Relaxed crystal structures

Mn2FeO4 (Imma), relaxed in r2SCAN+U:
{"group": "Imma", "cell": {"a": 5.937, "b": 5.869, "c": 8.975}, "sites": [["Mn", "4e", 0, 0.25, 0.1219], ["Mn", "4b", 0, 0, 0.5], ["Fe", "4d", 0.25, 0.25, 0.75], ["O", "8h", 0, 0.9784, 0.2536], ["O", "8i", 0.2813, 0.25, 0.9849]]}
